Relaxed crystal structures

Fe3Co4Si (I4/mmm), relaxed in PBEsol:
{"group": "I4/mmm", "cell": {"a": 3.903, "c": 11.337}, "sites": [["Fe", "2a", 0, 0, 0], ["Fe", "4e", 0, 0, 0.2511], ["Co", "8g", 0, 0.5, 0.1216], ["Si", "2b", 0, 0, 0.5]]}

Gd2Co2In (Cmmm), relaxed in r2SCAN:
{"group": "Cmmm", "cell": {"a": 3.819, "b": 14.027, "c": 4.001}, "sites": [["Gd", "4i", 0, 0.1365, 0], ["Co", "4j", 0, 0.2912, 0.5], ["In", "2c", 0.5, 0, 0.5]]}

Mn4FeGa (Cmmm), no spin, relaxed in r2SCAN:
{"group": "Cmmm", "cell": {"a": 3.969, "b": 8.289, "c": 3.987}, "sites": [["Mn", "4i", 0, 0.323, 0], ["Mn", "4j", 0, 0.1796, 0.5], ["Fe", "2a", 0, 0, 0], ["Ga", "2c", 0.5, 0, 0.5]]}

Mn6GeSi (C2/m), relaxed in r2SCAN:
{"group": "C2/m", "cell": {"a": 8.288, "b": 3.83, "c": 7.665, "beta": 117.97}, "sites": [["Mn", "4i", 0.2475, 0, 0.8755], ["Mn", "4i", 0.2594, 0, 0.3783], ["Mn", "4i", 0.4856, 0, 0.7418], ["Ge", "2a", 0, 0, 0], ["Si", "2c", 0, 0, 0.5]]}
